Relaxed point defects in HgZn2Se3 (Cc)

Each is one defect in a periodic cell, named by the atoms that it adds and removes. Nearby atoms may have rearranged, and its site needn't be the most stable one. Unless it was free, the lattice is the bulk crystal's, which may come from another functional.

One Se vacancy (Hg8Se23Zn16, charge +2), relaxed in r2SCAN+rVV10:
47
Lattice="-5.8679 6.1672 6.6785 -5.8679 -6.1672 6.6785 8.3186 6.1672 6.6927" pbc="T T T"
Hg -1.431 -1.545 3.474
Se -4.605 -2.881 5.84
Se -4.858 1.002 5.842
Se -1.05 3.235 5.856
Se -1.085 -1.148 6.012
Se -4.606 4.929 5.961
Se 2.456 5.008 5.992
Hg -2.36 1.083 6.639
Zn 1.262 3.058 6.714
Zn 4.77 5.133 6.691
Zn -2.297 5.179 6.708
Se -5.943 -1.005 9.13
Se -5.698 2.892 9.137
Se -2.4 5.114 9.142
Se 4.604 5.209 9.141
Se -2.227 -3.227 9.156
Se 1.328 2.864 9.16
Se -2.257 1.183 9.295
Se 1.288 7.369 9.3
Hg 0.187 5.081 9.929
Hg -3.421 -1.04 10.04
Zn -7.007 1.015 10.026
Zn 3.591 3.157 10.042
Zn 0.03 1.001 10.058
Zn -3.444 3.128 10.108
Zn 3.554 7.206 10.124
Zn -7.312 -2.594 10.214
Zn -2.947 7.131 10.241
Se -7.137 1.015 12.472
Se -0.052 1.006 12.512
Se -3.368 3.243 12.529
Se -3.64 7.171 12.495
Se 0.14 9.418 12.495
Se 0.096 4.999 12.613
Hg 2.526 1.028 12.862
Hg -4.623 1.079 13.316
Hg -1.073 7.238 13.347
Zn -8.172 3.011 13.382
Zn -1.08 3.046 13.37
Zn -4.62 5.115 13.405
Zn 2.364 5.151 13.379
Zn 2.388 9.189 13.382
Se -0.984 2.853 15.835
Se -4.743 5.17 15.839
Se -1.013 7.367 16.005
Hg -2.208 5.088 16.608
Zn -5.789 3.162 16.718

One Se vacancy (Hg8Se23Zn16, charge -2), relaxed in r2SCAN+rVV10:
47
Lattice="-5.8679 6.1672 6.6785 -5.8679 -6.1672 6.6785 8.3186 6.1672 6.6927" pbc="T T T"
Hg -0.02 -0.501 3.149
Se -1.092 3.171 5.656
Se -4.695 -3.027 5.779
Se -1.112 -1.312 5.821
Se -4.829 1.039 5.755
Se 2.479 4.941 5.946
Se -4.806 5.257 6.183
Hg -2.262 0.913 6.525
Zn -2.43 -3.171 6.648
Zn -2.437 5.056 6.594
Zn 1.184 2.999 6.655
Zn -5.799 3.096 6.698
Zn 4.796 5.216 6.776
Hg -6.101 -4.343 7.991
Se -5.978 -0.904 9.094
Se 1.379 2.855 9.118
Se -2.331 4.998 9.079
Se -2.375 -3.455 9.15
Se -2.219 1.113 9.239
Se -5.827 2.913 9.15
Se 4.921 5.203 9.206
Se 1.289 7.329 9.272
Zn -7.112 -2.926 9.851
Hg -3.434 -1.143 9.913
Zn -7.083 1.063 10.028
Zn -3.541 3.022 9.958
Zn 3.738 3.232 10.007
Hg 0.179 5.037 9.957
Zn -3.606 6.888 10.037
Zn 3.655 7.111 9.992
Zn 0.065 1.004 10.134
Zn -0.042 9.23 10.05
Se -3.401 3.228 12.445
Se -7.176 0.95 12.476
Se -3.625 7.107 12.497
Se 0.158 9.421 12.5
Se 0.077 1.008 12.561
Se 0.128 4.959 12.636
Hg -4.63 1.024 13.246
Zn 2.496 5.13 13.316
Hg -1.044 7.228 13.313
Zn -1.116 2.959 13.357
Zn -4.752 5.08 13.398
Se -4.842 5.096 15.846
Se -1.144 3.014 15.855
Se -1.085 7.297 15.981
Hg -2.364 5.141 16.951

One Se vacancy (Hg8Se23Zn16, charge -1, atomic moments summing to 0.6 μB), relaxed in r2SCAN+rVV10:
47
Lattice="-5.8679 6.1672 6.6785 -5.8679 -6.1672 6.6785 8.3186 6.1672 6.6927" pbc="T T T"
Hg -0.262 -0.473 3.179
Se -1.092 3.183 5.65
Se -1.098 -1.249 5.806
Se -4.829 1.049 5.781
Se -4.719 -3.046 5.854
Se 2.485 4.948 5.968
Se -4.811 5.259 6.132
Hg -2.274 0.962 6.58
Zn -2.446 5.08 6.566
Zn 1.177 3.007 6.652
Zn -5.813 3.113 6.695
Zn 4.788 5.188 6.828
Hg -6.021 -4.606 7.856
Se -2.348 -3.406 9.12
Se -5.969 -0.947 9.09
Se 1.352 2.878 9.127
Se -2.394 5.035 9.06
Se -5.799 2.968 9.155
Se -2.185 1.12 9.282
Se 4.896 5.164 9.265
Se 1.294 7.329 9.275
Zn -7.076 -2.976 9.831
Hg -3.43 -1.124 9.948
Zn -7.065 1.076 10.001
Zn -3.514 3.032 9.985
Zn 3.684 3.188 10.034
Hg 0.138 5.067 9.966
Zn -3.572 6.95 10.006
Zn 3.641 7.091 10.021
Zn -0.02 9.236 10.054
Zn 0.121 0.99 10.151
Se -7.17 0.966 12.45
Se -3.656 7.119 12.447
Se -3.399 3.233 12.462
Se 0.15 9.429 12.505
Se 0.084 0.989 12.603
Se 0.119 4.963 12.639
Hg -4.633 1.029 13.255
Zn -8.279 3.005 13.292
Zn -1.118 2.96 13.349
Zn 2.485 5.151 13.322
Hg -1.06 7.234 13.29
Zn -4.73 5.093 13.402
Se -1.084 2.943 15.843
Se -4.803 5.093 15.845
Se -1.077 7.307 15.967
Hg -2.302 5.113 16.885

One Hg vacancy (Hg7Se24Zn16, charge -2), relaxed in r2SCAN+rVV10:
47
Lattice="-5.8679 6.1672 6.6785 -5.8679 -6.1672 6.6785 8.3186 6.1672 6.6927" pbc="T T T"
Se 0.095 1.243 2.323
Hg -1.03 -0.9 3.197
Zn -1.102 3.053 3.331
Se -4.835 1.003 5.818
Se -1.089 3.269 5.815
Se -4.744 -3.159 5.915
Se -1.109 -1.23 5.914
Se 2.462 4.96 5.965
Se -4.805 5.24 6.115
Zn -2.457 -3.153 6.649
Hg -2.28 1.034 6.604
Zn -5.8 -1.126 6.658
Zn 1.201 3.012 6.733
Zn -5.781 3.115 6.671
Zn -2.482 5.134 6.674
Zn 4.793 5.242 6.704
Se -2.213 -3.275 9.15
Se -5.99 -1.007 9.136
Se -5.786 2.918 9.168
Se 1.342 2.877 9.191
Se 4.663 5.131 9.18
Se -2.435 5.171 9.16
Se -2.236 1.189 9.307
Se 1.298 7.345 9.309
Hg -3.451 -1.079 9.938
Zn -3.495 3.146 10.041
Hg 0.105 5.069 9.981
Zn -3.61 7.196 10.017
Zn -7.054 1.016 10.054
Zn 3.632 7.175 10.056
Zn 0.053 0.999 10.194
Zn 3.647 3.131 10.202
Se -7.156 0.987 12.504
Se -3.371 3.254 12.514
Se -3.613 7.165 12.484
Se 0.172 9.435 12.519
Se 0.156 0.989 12.599
Se 0.143 4.959 12.665
Hg -4.618 1.052 13.291
Hg -1.031 7.23 13.308
Zn -1.049 2.917 13.359
Zn -4.682 5.141 13.407
Se -1.003 2.932 15.863
Se -4.733 5.171 15.852
Se -1.047 7.329 15.988
Zn -5.8 3.155 16.733
Hg -2.194 5.071 16.906

One Zn vacancy (Hg8Se24Zn15, charge -2), relaxed in r2SCAN+rVV10:
47
Lattice="-5.8679 6.1672 6.6785 -5.8679 -6.1672 6.6785 8.3186 6.1672 6.6927" pbc="T T T"
Se -0.043 1.434 2.731
Hg -0.945 -0.932 3.185
Se -1.021 3.325 5.74
Se -4.627 -2.909 5.843
Se -4.809 0.997 5.796
Se 2.249 1.027 5.833
Se -1.118 -1.172 5.928
Se -4.638 4.998 5.942
Se 2.474 4.955 5.934
Hg -2.196 1.19 6.551
Zn -5.84 3.021 6.692
Zn -2.305 5.087 6.727
Zn 4.76 5.159 6.733
Hg -5.781 -5.126 6.84
Zn -5.866 -0.983 6.807
Zn 1.145 3.054 6.754
Se -2.235 -3.244 9.172
Se -6.092 -1.17 9.193
Se -5.784 2.899 9.164
Se 1.344 2.909 9.214
Se -2.482 5.191 9.178
Se 4.702 5.161 9.18
Se -2.249 1.17 9.289
Se 1.258 7.334 9.294
Hg -3.606 -1.038 9.865
Zn -6.993 0.922 10.002
Zn -3.481 3.126 10.033
Hg 0.058 5.087 10
Zn -3.622 7.215 10.024
Zn 3.594 7.225 10.007
Zn 0.051 1.007 10.083
Zn 3.658 3.15 10.082
Se -7.16 1 12.481
Se -0.018 1.004 12.52
Se -3.409 3.259 12.5
Se 0.165 9.412 12.515
Se 0.127 4.95 12.667
Hg -4.614 1.024 13.273
Hg -1.077 7.205 13.324
Zn -8.195 3.032 13.377
Zn -4.696 5.164 13.392
Zn -1.146 2.988 13.466
Se -4.737 5.165 15.847
Se -0.897 2.839 15.856
Se -1.029 7.331 16.008
Hg -2.128 4.964 16.58
Zn -5.815 3.149 16.724

One interstitial Se atom (Hg8Se25Zn16, charge -2), loosely relaxed in r2SCAN+rVV10:
49
Lattice="-5.8679 6.1672 6.6785 -5.8679 -6.1672 6.6785 8.3186 6.1672 6.6927" pbc="T T T"
Se 0.144 1.35 2.46
Hg -0.864 -0.89 3.18
Se -4.811 1.014 5.823
Se -1.207 3.162 5.764
Se -1.032 -1.249 5.914
Se -4.655 4.976 5.937
Se 2.431 4.952 6.138
Zn 1.061 2.947 6.559
Zn -2.356 5.106 6.701
Zn 4.831 5.173 6.706
Zn -5.888 -0.975 6.841
Hg -2.309 0.881 6.794
Zn -5.774 3.008 6.845
Se -4.079 -2.172 7.972
Se 0.996 2.893 8.971
Se -2.549 5.066 9.137
Se 4.813 5.085 9.113
Se -6.568 -0.717 9.274
Se -5.787 2.889 9.283
Se 1.499 7.18 9.294
Se -2.327 1.016 9.42
Zn 3.271 3.216 9.6
Se -1.672 8.712 9.606
Zn -7.076 -2.923 9.987
Hg -0.035 5.147 9.979
Zn -3.459 7.169 10.041
Zn -0.012 0.951 10.057
Zn -3.462 3.02 10.071
Zn 3.754 7.021 10.081
Zn -7.378 1.262 10.239
Hg -3.563 -1.403 10.301
Zn 0.533 9.174 10.268
Se 3.38 3.407 11.916
Se -0.014 0.991 12.488
Se -3.395 3.222 12.53
Se -3.621 7.132 12.489
Se 0.102 4.939 12.618
Se -7.291 1.099 12.659
Se 0.285 9.404 12.666
Hg 2.696 1.23 12.998
Hg -1.034 7.179 13.247
Hg -4.725 1.078 13.288
Zn -1.11 2.974 13.374
Zn -4.661 5.133 13.43
Zn -7.894 3.105 13.927
Se -1.038 2.824 15.821
Se -4.708 5.12 15.88
Se -1.24 7.46 15.884
Hg -2.109 5.097 16.584

One interstitial Se atom (Hg8Se25Zn16, charge -1, atomic moments summing to 0.7 μB), relaxed in r2SCAN+rVV10:
49
Lattice="-5.8679 6.1672 6.6785 -5.8679 -6.1672 6.6785 8.3186 6.1672 6.6927" pbc="T T T"
Se 0.135 1.292 2.526
Hg -0.952 -0.935 3.223
Se -4.848 0.987 5.845
Se 2.224 1.009 5.811
Se -1.207 3.16 5.797
Se -0.965 -1.216 5.93
Se 2.434 4.901 5.923
Se -4.591 4.93 5.951
Zn 1.064 3.005 6.58
Hg -2.325 0.88 6.723
Zn 4.718 5.153 6.721
Zn -5.773 3.003 6.841
Zn -2.312 5.111 6.757
Zn -6.032 -0.896 6.888
Se -4.08 -2.383 7.51
Se 1.138 2.893 8.992
Se -2.459 5.108 9.186
Se 4.755 5.132 9.154
Se -5.753 2.907 9.274
Se 1.405 7.246 9.307
Se -6.289 -0.817 9.357
Se -2.296 1.097 9.36
Zn 3.467 3.167 9.729
Hg -3.533 -1.255 9.908
Zn -7.078 -2.989 10.029
Zn -3.436 7.181 10.049
Zn 0.018 0.99 10.056
Zn -3.448 3.082 10.098
Hg 0.079 5.079 10.052
Zn 3.662 7.082 10.099
Zn -7.21 1.189 10.234
Zn 0.441 9.245 10.264
Se 2.824 3.24 11.997
Se -0.147 0.98 12.491
Se -7.151 1.021 12.646
Se -3.394 3.239 12.551
Se -0.018 5.075 12.712
Se 0.287 9.467 12.671
Hg 2.478 0.956 13.172
Hg -4.545 0.993 13.28
Hg -1.137 7.349 13.268
Zn -1.116 3.017 13.395
Zn -4.601 5.163 13.458
Zn -7.759 3.034 13.786
Se -1.021 2.837 15.844
Se -4.685 5.158 15.9
Se -1.095 7.404 15.964
Se -7.674 2.737 16.232
Hg -2.114 5.091 16.611

One interstitial Hg atom (Hg9Se24Zn16, charge +2), loosely relaxed in r2SCAN+rVV10:
49
Lattice="-5.8679 6.1672 6.6785 -5.8679 -6.1672 6.6785 8.3186 6.1672 6.6927" pbc="T T T"
Se 0.05 1.213 2.563
Hg -1.066 -1.072 3.219
Se -4.544 -2.945 5.77
Se -4.766 1.031 5.764
Se -0.992 3.325 5.757
Se -1.046 -1.212 5.912
Se -4.617 4.968 5.93
Hg -2.214 1.106 6.328
Se 2.509 5.021 6.258
Zn -5.845 3.026 6.668
Zn -2.341 5.15 6.698
Zn 4.944 5.171 6.687
Zn 1.238 2.957 6.779
Se -6.229 -1.003 8.963
Hg -2.248 -1.008 9.119
Se -2.082 1.46 9.117
Se -5.77 2.874 9.118
Se -2.462 5.179 9.138
Se 4.725 5.157 9.115
Se 1.381 2.947 9.194
Se 1.334 7.27 9.349
Zn -7.14 -3.083 9.979
Zn -7.156 1.079 9.973
Zn 3.661 3.177 10.016
Hg 0.041 5.059 9.973
Zn 3.648 7.136 10.021
Zn 0.185 1.061 10.063
Zn -3.563 3.186 10.07
Zn -3.587 7.166 10.088
Zn 0.212 9.251 10.07
Hg -4.568 -1.029 10.808
Se -7.079 0.939 12.407
Se -0.008 1.039 12.469
Se -3.331 3.299 12.484
Se -3.572 7.177 12.497
Se 0.2 9.401 12.488
Se 0.189 4.982 12.632
Zn -8.134 2.948 13.227
Zn 2.544 5.142 13.205
Hg 2.528 1.049 13.258
Hg -1.026 7.213 13.264
Hg -4.64 1.261 13.424
Zn -1.049 3.041 13.371
Zn -4.622 5.165 13.387
Se -7.956 2.696 15.735
Se -1.063 2.896 15.807
Se -4.748 5.153 15.826
Se -1.1 7.357 15.924
Hg -2.202 5.1 16.646

One interstitial Hg atom (Hg9Se24Zn16, charge +1, atomic moments summing to 0.7 μB), relaxed in r2SCAN+rVV10:
49
Lattice="-5.8679 6.1672 6.6785 -5.8679 -6.1672 6.6785 8.3186 6.1672 6.6927" pbc="T T T"
Se 0.065 1.229 2.573
Hg -1.019 -1.072 3.25
Se -0.965 3.328 5.729
Se -4.531 -2.918 5.785
Se -4.747 1.016 5.763
Se -1.028 -1.208 5.927
Se -4.607 4.972 5.916
Hg -2.188 1.108 6.366
Se 2.551 4.998 6.374
Hg -5.762 -5.101 6.582
Zn -5.807 3.013 6.679
Zn -2.318 5.143 6.671
Zn 4.955 5.154 6.723
Zn 1.266 2.975 6.8
Se -6.44 -0.996 8.882
Se -1.988 1.52 9.079
Se -5.76 2.86 9.123
Se -2.527 5.183 9.107
Hg -2.393 -0.991 9.212
Se 1.382 2.961 9.222
Se 4.788 5.163 9.16
Se 1.321 7.258 9.355
Zn -7.161 -3.069 9.942
Hg -0.043 5.056 9.922
Zn -7.182 1.076 9.951
Zn -3.53 3.145 10.041
Zn 3.654 3.212 10.028
Zn 3.628 7.115 10.018
Zn 0.207 1.063 10.085
Zn -3.55 7.208 10.071
Zn 0.227 9.259 10.069
Hg -4.62 -1.002 10.781
Se -7.072 0.948 12.393
Se 0.008 1.026 12.492
Se -3.351 3.273 12.468
Se -3.571 7.181 12.493
Se 0.231 9.395 12.5
Se 0.148 4.97 12.557
Zn 2.494 5.151 13.21
Zn -8.111 2.955 13.256
Hg -1.021 7.206 13.272
Hg -4.599 1.178 13.41
Zn -1.073 3.035 13.352
Zn -4.606 5.159 13.39
Se -7.879 2.657 15.714
Se -1.095 2.874 15.792
Se -4.74 5.16 15.828
Se -1.136 7.385 15.927
Hg -2.2 5.098 16.628

One interstitial Zn atom (Hg8Se24Zn17, charge +2), loosely relaxed in r2SCAN+rVV10:
49
Lattice="-5.8679 6.1672 6.6785 -5.8679 -6.1672 6.6785 8.3186 6.1672 6.6927" pbc="T T T"
Se 0.084 1.227 2.616
Hg -1.11 -1.038 2.99
Se -4.608 -2.9 5.83
Se -4.871 0.988 5.822
Se -1.028 3.319 5.827
Se -1.092 -1.168 5.958
Se -4.676 4.97 5.997
Se 2.462 4.977 6.046
Hg -2.366 1.215 6.437
Zn -5.898 -1.04 6.714
Zn -5.896 3.001 6.723
Zn 1.229 3.008 6.747
Zn -2.376 5.152 6.734
Zn 4.772 5.154 6.752
Zn -1.226 -0.99 8.411
Se -6.054 -0.998 9.143
Se -2.202 -3.228 9.168
Se -5.76 2.888 9.189
Se 1.33 2.913 9.186
Se -2.413 5.173 9.167
Se 4.645 5.156 9.193
Se -2.247 1.139 9.268
Se 1.301 7.329 9.296
Hg 0.124 5.095 9.994
Zn -7.056 -3.028 10.059
Hg -3.662 -1.073 10.147
Zn -7.079 1.032 10.069
Zn 0.09 1.084 10.136
Zn 3.596 3.14 10.084
Zn -3.51 3.211 10.068
Zn -3.533 7.118 10.106
Zn 3.582 7.173 10.083
Zn 0.142 9.246 10.132
Se -7.143 0.966 12.497
Se -0.051 0.998 12.54
Se -3.371 3.225 12.498
Se -3.579 7.186 12.519
Se 0.155 9.429 12.55
Se 0.133 4.951 12.652
Hg -4.626 1.072 13.311
Hg 2.488 1.091 13.287
Zn -8.209 2.954 13.317
Hg -1.025 7.2 13.262
Zn -1.102 3.018 13.394
Zn -4.579 5.141 13.363
Se -1.004 2.861 15.85
Se -4.725 5.165 15.869
Se -1.037 7.396 15.95
Hg -1.886 5.109 16.765

Se in place of one Hg atom (Hg7Se25Zn16, charge +2), relaxed in r2SCAN+rVV10:
48
Lattice="-5.8679 6.1672 6.6785 -5.8679 -6.1672 6.6785 8.3186 6.1672 6.6927" pbc="T T T"
Se 0.068 1.15 2.581
Hg -1.197 -1.217 3.279
Se -4.81 1.011 5.838
Se -1.088 3.254 5.785
Se -4.591 -2.992 5.872
Se -1.125 -1.178 5.935
Se 2.446 4.972 5.958
Se -4.654 5.104 5.966
Se -5.858 -5.122 6.745
Hg -2.272 1.074 6.683
Zn 1.213 3.026 6.698
Zn -2.263 5.195 6.722
Zn 4.707 5.088 6.78
Se -2.4 5.141 9.139
Se -2.202 -3.26 9.175
Se -5.946 -0.991 9.153
Se -5.699 2.897 9.153
Se 1.321 2.895 9.159
Se 4.616 5.156 9.221
Se -2.225 1.182 9.343
Se 1.3 7.363 9.299
Hg 0.145 5.112 9.942
Zn -7.064 -2.942 10.012
Hg -3.415 -1.071 9.969
Zn -7.007 1.027 10.038
Zn 0.08 1.015 10.041
Zn 3.583 3.089 10.021
Zn -3.391 7.157 10.038
Zn -3.429 3.147 10.077
Zn 3.57 7.19 10.099
Se -7.095 1.01 12.473
Se -0.096 0.987 12.536
Se -3.377 3.274 12.519
Se -3.641 7.168 12.458
Se 0.156 9.44 12.519
Se 0.125 4.968 12.625
Hg -4.562 1.067 13.312
Hg -1.08 7.224 13.252
Zn -8.097 2.988 13.425
Zn -1.122 3.068 13.437
Zn -4.678 5.148 13.389
Zn 2.39 5.184 13.423
Zn 2.407 9.175 13.415
Se -4.771 5.154 15.836
Se -1.018 2.912 15.889
Se -0.984 7.378 15.947
Hg -2.228 5.164 16.485
Zn -5.79 3.129 16.743

Se in place of one Zn atom (Hg8Se25Zn15, charge +2), relaxed in r2SCAN+rVV10:
48
Lattice="-5.8679 6.1672 6.6785 -5.8679 -6.1672 6.6785 8.3186 6.1672 6.6927" pbc="T T T"
Se 0.076 1.187 2.629
Hg -1.114 -1.073 3.243
Zn -1.2 3.067 3.409
Se -4.554 -3.032 5.741
Se -4.75 1.082 5.777
Se -1.073 3.274 5.834
Se -1.081 -1.207 5.92
Se -4.621 4.973 5.942
Se 2.434 4.98 5.971
Hg -2.131 1.039 6.682
Zn 1.217 3.016 6.697
Zn -5.903 3.078 6.733
Zn -2.336 5.168 6.729
Zn 4.735 5.151 6.722
Se -2.224 -3.285 9.187
Se -5.76 2.899 9.163
Se 1.302 2.878 9.156
Se -2.441 5.166 9.167
Se 4.668 5.156 9.156
Se -2.265 1.214 9.314
Se 1.291 7.384 9.292
Se -5.989 -1.004 9.356
Hg 0.127 5.114 9.744
Zn 3.585 3.144 9.934
Hg -3.306 -1.067 10
Zn 3.584 7.158 9.984
Zn 0.036 1.004 10.069
Zn -7.075 1.098 10.096
Zn -3.492 3.162 10.064
Zn -3.497 7.173 10.075
Se -7.143 1.023 12.521
Se -0.066 0.996 12.502
Se -3.353 3.289 12.513
Se -3.611 7.158 12.505
Se 0.168 9.449 12.502
Se 0.043 5.01 12.6
Hg -4.574 1.09 13.28
Hg 2.415 0.968 13.37
Zn -8.123 3.04 13.443
Zn -1.116 2.955 13.439
Zn -4.667 5.142 13.411
Se 2.383 5.129 13.413
Hg -1.14 7.376 13.368
Se -4.779 5.166 15.841
Se -1.004 2.905 15.873
Se -1.041 7.33 16.01
Hg -2.268 5.083 16.639
Zn -5.811 3.154 16.732

Hg in place of one Se atom (Hg9Se23Zn16, charge -2), relaxed in r2SCAN+rVV10:
48
Lattice="-5.8679 6.1672 6.6785 -5.8679 -6.1672 6.6785 8.3186 6.1672 6.6927" pbc="T T T"
Hg 0.761 2.302 3.281
Se -1.08 -1.27 5.683
Se -4.848 1.008 5.725
Se -1.218 3.242 5.7
Se -4.699 -3.077 5.89
Se 2.415 4.859 5.935
Se -4.849 5.243 6.191
Hg -2.271 0.898 6.449
Zn -2.364 -3.107 6.604
Zn -5.806 -1.057 6.643
Zn 1.114 2.918 6.6
Zn -5.795 3.056 6.675
Zn -2.495 5.107 6.672
Zn 4.7 5.093 6.793
Hg -6.739 -4.626 7.716
Se -6.008 -0.769 9.093
Se 1.366 2.794 9.09
Se -5.834 2.919 9.126
Se -2.259 4.905 9.132
Se -2.321 1.028 9.156
Se 4.891 5.122 9.204
Se 1.355 7.261 9.251
Hg -5.703 5.648 9.54
Zn -7.37 -2.698 9.753
Hg -3.413 -1.284 9.912
Zn -0.028 0.974 9.964
Zn -3.558 2.957 9.953
Hg 0.276 4.987 9.976
Zn 3.687 7.05 9.977
Zn -7.113 1.14 10.086
Zn 3.677 3.23 10.124
Zn 0.158 9.22 10.052
Zn -3.172 6.843 10.216
Se -0.249 0.923 12.377
Se -3.479 3.187 12.418
Se -7.189 0.953 12.506
Se 0.179 9.395 12.501
Se 0.142 4.898 12.644
Se -3.472 7.036 12.66
Hg -4.647 0.958 13.238
Zn -1.215 2.958 13.308
Zn -4.769 5.058 13.371
Hg -0.892 7.188 13.417
Se -7.922 2.719 15.767
Se -1.309 3.048 15.807
Se -4.808 5.102 15.809
Se -1.088 7.341 16.046
Hg -2.397 5.227 16.983

Hg in place of one Se atom (Hg9Se23Zn16, charge -4), loosely relaxed in r2SCAN+rVV10:
48
Lattice="-5.8679 6.1672 6.6785 -5.8679 -6.1672 6.6785 8.3186 6.1672 6.6927" pbc="T T T"
Hg -1.069 -0.481 1.707
Hg -0.225 0.83 4.058
Se -4.602 -2.845 5.762
Se -4.82 1.072 5.824
Se -1.117 -1.298 5.948
Se -1.105 3.333 5.887
Se 2.41 4.963 5.939
Se -4.668 5.155 6.064
Hg -2.197 1.029 6.593
Zn -5.818 -0.982 6.717
Zn 1.151 3.01 6.719
Zn 4.706 5.243 6.733
Zn -2.384 -3.152 6.82
Zn -5.753 3.11 6.822
Zn -2.38 5.127 6.83
Hg -4.983 -4.6 7.932
Zn -7.049 -3.465 9.206
Se -6.083 -1.094 9.157
Se 1.325 2.792 9.163
Se 4.466 5.125 9.168
Se -2.095 -3.239 9.314
Se -2.339 1.14 9.296
Se -5.858 2.984 9.264
Se -2.359 5.084 9.28
Se 1.183 7.341 9.371
Hg -3.57 -1.132 9.909
Zn -3.594 3.099 10.025
Zn -3.51 7.127 10.006
Zn -6.931 1.011 10.096
Zn -0.044 0.957 10.072
Zn 3.605 3.088 10.056
Hg 0.157 4.966 10.051
Zn 3.508 7.133 10.054
Se 0.001 1.003 12.462
Se -3.45 3.255 12.493
Se -7.164 0.992 12.572
Se -3.494 7.175 12.56
Se 0.225 9.485 12.594
Se 0.147 4.969 12.716
Zn -1.156 2.94 13.269
Hg -4.631 1.046 13.37
Zn -4.723 5.169 13.42
Hg -1.009 7.28 13.403
Se -1.201 2.878 15.729
Se -4.654 5.205 15.862
Se -0.957 7.328 16.073
Zn -5.709 3.249 16.828
Hg -2.072 5.064 16.871

Hg in place of one Se atom (Hg9Se23Zn16, charge -1, atomic moments summing to 0.6 μB), relaxed in r2SCAN+rVV10:
48
Lattice="-5.8679 6.1672 6.6785 -5.8679 -6.1672 6.6785 8.3186 6.1672 6.6927" pbc="T T T"
Hg 0.471 2.273 2.568
Se -1.111 -1.299 5.713
Se -4.856 0.943 5.769
Se -4.694 -3.016 5.866
Se -1.141 3.222 5.87
Se -4.656 4.92 5.92
Se 2.423 4.917 5.966
Hg -2.284 0.864 6.488
Zn -2.384 -3.1 6.709
Zn -5.895 -1.072 6.714
Zn -5.849 2.949 6.716
Zn 1.17 2.992 6.714
Zn -2.397 5.127 6.755
Zn 4.703 5.103 6.836
Se -2.241 -3.406 9.201
Se -6.027 -0.696 9.164
Se -2.271 1.088 9.194
Se -5.812 2.92 9.159
Se 1.358 2.858 9.172
Se -2.326 5.016 9.193
Se 4.912 5.15 9.233
Se 1.326 7.34 9.282
Hg -5.778 5.607 9.59
Hg -3.458 -1.152 9.955
Zn 0.019 0.985 10.01
Zn -3.524 2.999 10
Hg 0.219 5.071 9.966
Zn 3.652 7.043 10.021
Zn -7.164 1.211 10.134
Zn 3.666 3.263 10.09
Zn 0.053 9.241 10.097
Zn -7.283 -2.521 10.168
Zn -3.438 6.907 10.22
Se -0.221 0.946 12.434
Se -3.428 3.218 12.472
Se 0.152 9.406 12.537
Se -7.204 0.993 12.557
Se -3.608 7.1 12.617
Se 0.105 4.954 12.653
Hg -4.639 1.018 13.263
Zn -1.144 2.994 13.354
Zn -4.799 5.063 13.375
Hg -1.021 7.219 13.387
Hg 2.21 0.85 13.595
Se -1.022 2.881 15.829
Se -4.827 5.087 15.824
Se -1.123 7.36 16.042
Hg -2.287 5.072 16.636

Hg in place of one Se atom (Hg9Se23Zn16, charge -3, atomic moments summing to 0.6 μB), loosely relaxed in r2SCAN+rVV10:
48
Lattice="-5.8679 6.1672 6.6785 -5.8679 -6.1672 6.6785 8.3186 6.1672 6.6927" pbc="T T T"
Hg -0.861 -0.693 1.738
Hg -0.413 0.724 4.08
Se -4.656 -2.937 5.735
Se -4.8 1.005 5.776
Se -1.164 3.367 5.92
Se 2.43 4.962 5.924
Se -1.105 -1.34 5.961
Se -4.734 5.146 5.995
Hg -2.227 0.977 6.623
Zn -2.44 -3.173 6.746
Zn -5.839 -1.04 6.659
Zn -5.736 3.049 6.728
Zn 1.142 3.035 6.698
Zn 4.742 5.226 6.716
Zn -2.483 5.182 6.801
Hg -5.296 -4.403 8.07
Se -6.008 -1.03 9.141
Se 1.307 2.849 9.141
Se 4.585 5.113 9.147
Se -2.153 -3.264 9.237
Se -5.775 2.839 9.194
Se -2.24 1.187 9.314
Se -2.453 5.168 9.25
Se 1.262 7.349 9.323
Hg -3.467 -1.07 9.906
Zn -7.016 -3.109 9.968
Zn -3.55 3.118 10.047
Zn 3.605 3.124 10.013
Hg 0.108 5.039 9.985
Zn 3.598 7.115 10.012
Zn -3.601 7.2 10.009
Zn -7.008 1.004 10.089
Zn 0.05 0.981 10.133
Se -7.176 0.984 12.544
Se 0.093 0.986 12.527
Se -3.379 3.244 12.519
Se -3.59 7.175 12.525
Se 0.209 9.443 12.54
Se 0.13 4.984 12.669
Hg -4.627 1.047 13.321
Zn -1.061 2.932 13.314
Zn -4.712 5.12 13.431
Hg -1.061 7.271 13.353
Se -1.014 2.859 15.79
Se -4.674 5.175 15.863
Se -0.998 7.325 16.02
Zn -5.741 3.191 16.769
Hg -2.097 5.03 16.797

Zn in place of one Se atom (Hg8Se23Zn17, charge +4), loosely relaxed in r2SCAN+rVV10:
48
Lattice="-5.8679 6.1672 6.6785 -5.8679 -6.1672 6.6785 8.3186 6.1672 6.6927" pbc="T T T"
Se 0.124 1.145 2.591
Hg -1.037 -1.125 3.274
Zn -1.337 2.632 3.648
Se -4.51 -2.989 5.807
Se -4.68 1.06 5.834
Se -1.032 -1.237 5.943
Se -0.999 3.331 5.87
Se 2.456 4.961 5.989
Se -4.621 4.972 6.165
Hg -2.088 1.033 6.591
Zn 1.271 2.991 6.73
Zn -5.865 2.965 6.757
Zn 4.73 5.138 6.778
Zn -2.312 5.172 6.768
Se -2.216 -3.321 9.207
Se -2.225 1.26 9.244
Se -5.693 2.824 9.184
Se 1.355 2.91 9.193
Se -2.422 5.161 9.203
Se 4.733 5.182 9.197
Se 1.344 7.397 9.3
Hg 0.128 5.151 9.633
Hg -2.896 -1.03 10.116
Zn 0.049 1.049 10.051
Zn -3.442 3.151 10.116
Zn 3.579 3.248 10.065
Zn 3.572 7.112 10.111
Zn -3.484 7.157 10.121
Zn -7.243 1.501 10.352
Se -0.014 0.908 12.473
Se -3.291 3.273 12.529
Se -3.617 7.129 12.534
Se 0.255 9.522 12.505
Se -7.057 0.996 12.629
Se 0.171 5.025 12.702
Zn 2.555 5.152 12.821
Hg -1.145 7.495 13.05
Hg -4.472 1.099 13.282
Hg 2.441 1.103 13.3
Zn -1.026 2.885 13.277
Zn -4.619 5.087 13.392
Zn -8.11 3.03 13.459
Zn -0.458 5.206 14.993
Se -0.97 2.989 15.85
Se -4.832 5.164 15.803
Se -1.036 7.28 15.986
Zn -5.802 3.123 16.737
Hg -2.615 5.102 17.065
